Relaxed structures: P63/mmc WSe2(0001) on P4/nmm PrSF(001)

5 cells of WSe2(0001) on 3 of PrSF(001), with [1-100] along [110]; the film is strained by +2.1% and −1.7% in the plane and +0.2% along its normal. The learned potential PET-MAD placed the film on the substrate, for up to three pairs of terminations. DFT then relaxed up to 6 Å on each side of the interface, with the rest of the substrate held and the rest of the film rigid, and the same atoms of each slab alone.

The interface (18 F, 18 Pr, 18 S, 40 Se and 20 W atoms), relaxed in r2SCAN+rVV10:
114
Lattice="3.9719 3.9719 0 -7.9439 3.9719 0 0 0 60.48" pbc="T T F"
S -5.953 3.972 7.595
S -1.981 3.972 7.595
S 1.991 3.972 7.595
Pr 0.005 1.981 8.525
Pr -3.967 5.952 8.525
Pr 0.005 5.952 8.525
F -1.983 1.982 10.167
F -3.966 3.967 10.169
F 0.006 3.968 10.169
F -5.955 5.954 10.167
F -1.983 5.954 10.167
F -3.966 7.939 10.169
Pr -5.957 3.97 11.795
Pr -1.985 3.97 11.795
Pr 1.987 3.97 11.795
S -3.972 1.986 12.664
S 0 1.986 12.664
S -3.972 5.958 12.664
S -5.958 3.972 14.737
S -1.986 3.972 14.737
S 1.986 3.972 14.737
Pr -3.972 1.986 15.583
Pr 0 1.986 15.583
Pr -3.972 5.958 15.583
F 0 0 17.165
F -1.986 1.986 17.165
F 1.986 1.986 17.165
F -3.972 3.972 17.165
F 0 3.972 17.165
F -1.986 5.958 17.165
Pr -5.958 3.972 18.746
Pr -1.986 3.972 18.746
Pr 1.986 3.972 18.746
S -3.972 1.986 19.592
S 0 1.986 19.592
S -3.972 5.958 19.592
S -5.958 3.972 21.665
S -1.986 3.972 21.665
S 1.986 3.972 21.665
Pr -3.971 1.987 22.514
Pr 0.001 1.988 22.515
Pr -3.97 5.959 22.515
F 0.003 0.005 24.091
F -1.986 1.988 24.096
F -3.97 3.972 24.096
F 0.002 3.976 24.09
F -5.953 5.96 24.091
F -1.982 5.959 24.088
Pr -5.954 3.975 25.676
Pr -1.983 3.975 25.68
Pr 1.99 3.976 25.677
S 0.011 1.998 26.583
S -3.958 5.97 26.583
S -0.007 5.951 26.592
Se -0.513 0.639 29.873
Se -2.881 3.044 29.873
Se 0.291 3.83 29.871
Se -5.285 5.411 29.873
Se -2.097 6.215 29.871
W -2.35 1.192 31.535
W 0.821 1.983 31.534
W -4.733 3.574 31.534
W -1.551 4.374 31.537
W -3.943 6.746 31.534
Se -0.51 0.647 33.196
Se -2.888 3.037 33.195
Se 0.289 3.828 33.196
Se -5.279 5.414 33.196
Se -2.097 6.214 33.197
Se -1.076 2.44 36.543
Se 2.102 3.235 36.543
Se -6.637 4.029 36.543
Se -3.459 4.823 36.543
Se -0.282 5.618 36.543
W 0.769 1.902 38.208
W -4.792 3.49 38.208
W -1.614 4.285 38.208
W 1.563 5.079 38.208
W -3.998 6.668 38.208
Se -1.077 2.441 39.872
Se 2.101 3.235 39.872
Se -6.638 4.029 39.872
Se -3.46 4.824 39.872
Se -0.282 5.618 39.872
Se 0.774 1.902 43.102
Se -4.787 3.491 43.102
Se -1.609 4.285 43.102
Se 1.568 5.08 43.102
Se -3.993 6.669 43.102
W -1.071 2.442 44.765
W 2.107 3.236 44.765
W -6.631 4.031 44.765
W -3.454 4.825 44.765
W -0.276 5.619 44.765
Se 0.775 1.902 46.428
Se -4.785 3.491 46.428
Se -1.608 4.285 46.428
Se 1.57 5.08 46.428
Se -3.991 6.669 46.428
Se -1.066 2.454 49.748
Se 2.112 3.248 49.748
Se -6.627 4.042 49.748
Se -3.449 4.837 49.748
Se -0.272 5.631 49.748
W 0.777 1.914 51.407
W -4.784 3.503 51.407
W -1.606 4.297 51.407
W 1.572 5.092 51.407
W -3.989 6.681 51.407
Se -1.066 2.453 53.069
Se 2.112 3.247 53.069
Se -6.626 4.042 53.069
Se -3.449 4.836 53.069
Se -0.271 5.631 53.069

The strained slab of P63/mmc WSe2(0001) alone (40 Se and 20 W atoms), relaxed in r2SCAN+rVV10:
60
Lattice="3.9719 3.9719 0 -7.9439 3.9719 0 0 0 38.4" pbc="T T F"
Se -0.492 0.658 7.625
Se -2.875 3.041 7.625
Se 0.303 3.836 7.625
Se -5.258 5.425 7.625
Se -2.08 6.219 7.625
W -2.334 1.199 9.286
W 0.843 1.993 9.286
W -4.717 3.582 9.286
W -1.54 4.376 9.286
W -3.923 6.759 9.286
Se -0.491 0.658 10.946
Se -2.874 3.042 10.946
Se 0.303 3.836 10.946
Se -5.257 5.425 10.946
Se -2.08 6.219 10.946
Se -1.028 2.497 14.202
Se 2.15 3.291 14.202
Se -6.589 4.085 14.202
Se -3.411 4.88 14.202
Se -0.234 5.674 14.202
W 0.817 1.958 15.866
W -4.744 3.547 15.866
W -1.566 4.341 15.866
W 1.611 5.135 15.866
W -3.95 6.724 15.866
Se -1.029 2.497 17.531
Se 2.149 3.291 17.531
Se -6.59 4.086 17.531
Se -3.412 4.88 17.531
Se -0.234 5.675 17.531
Se 0.822 1.959 20.76
Se -4.739 3.547 20.76
Se -1.561 4.342 20.76
Se 1.616 5.136 20.76
Se -3.945 6.725 20.76
W -1.023 2.498 22.423
W 2.155 3.293 22.423
W -6.583 4.087 22.423
W -3.406 4.881 22.423
W -0.228 5.676 22.423
Se 0.823 1.959 24.086
Se -4.737 3.547 24.086
Se -1.56 4.342 24.086
Se 1.618 5.136 24.086
Se -3.943 6.725 24.086
Se -1.018 2.51 27.406
Se 2.16 3.304 27.406
Se -6.579 4.099 27.406
Se -3.401 4.893 27.406
Se -0.224 5.688 27.406
W -2.352 1.176 29.065
W 0.825 1.97 29.065
W -4.736 3.559 29.065
W -1.558 4.354 29.065
W -3.941 6.737 29.065
Se -1.018 2.509 30.727
Se 2.16 3.304 30.727
Se -6.578 4.098 30.727
Se -3.401 4.893 30.727
Se -0.223 5.687 30.727
